Relaxed structures from a DFT study of gaseous Zr(NMe2)(OH)2; name: (dimethylamido)dihydroxozirconium

They can include metastable forms and fragments. An ion may have rearranged or come apart. Learned potentials proposed many of the starting structures.

The neutral form of Zr(NMe2)(OH)2 (2 C, 8 H, 1 N, 2 O and 1 Zr atoms, doublet), relaxed in ωB97X-D3(BJ):
14
pbc="F F F"
Zr 0.527 0.47 1.357
C -0.629 -1.505 -0.699
N -0.17 -0.152 -0.442
C -0.266 0.708 -1.607
H -0.036 -1.991 -1.498
H -0.536 -2.122 0.21
H -1.69 -1.522 -1.012
H 0.093 1.723 -1.369
H -1.311 0.796 -1.963
H 0.343 0.324 -2.448
O 1.078 2.335 1.434
H 1.4 3.188 1.719
O 0.545 -0.891 2.747
H 0.654 -1.363 3.57

The cation of Zr(NMe2)(OH)2 (2 C, 8 H, 1 N, 2 O and 1 Zr atoms, charge +1, singlet), relaxed in ωB97X-D3(BJ):
14
pbc="F F F"
Zr 0.66 -1.287 -0.583
C 0.656 1.531 0.505
N -0.042 0.244 0.416
C -1.363 0.251 1.054
H 1.63 1.481 -0.004
H 0.826 1.799 1.561
H 0.056 2.327 0.033
H -1.854 -0.728 0.942
H -1.265 0.473 2.129
H -2.007 1.018 0.595
O -0.709 -2.526 -0.997
H -1.297 -3.172 -1.402
O 2.05 -0.763 -1.757
H 2.658 -0.648 -2.493

The anion of Zr(NMe2)(OH)2 (2 C, 8 H, 1 N, 2 O and 1 Zr atoms, charge -1, singlet), relaxed in ωB97X-D3(BJ):
14
pbc="F F F"
Zr 0.542 0.471 1.369
C -0.682 -1.486 -0.7
N -0.176 -0.158 -0.454
C -0.225 0.684 -1.624
H -0.104 -2.016 -1.489
H -0.625 -2.095 0.218
H -1.746 -1.475 -1.026
H 0.169 1.687 -1.392
H -1.263 0.814 -2.004
H 0.381 0.273 -2.462
O 1.137 2.356 1.32
H 1.492 3.056 1.863
O 0.468 -0.96 2.73
H 0.633 -1.153 3.651
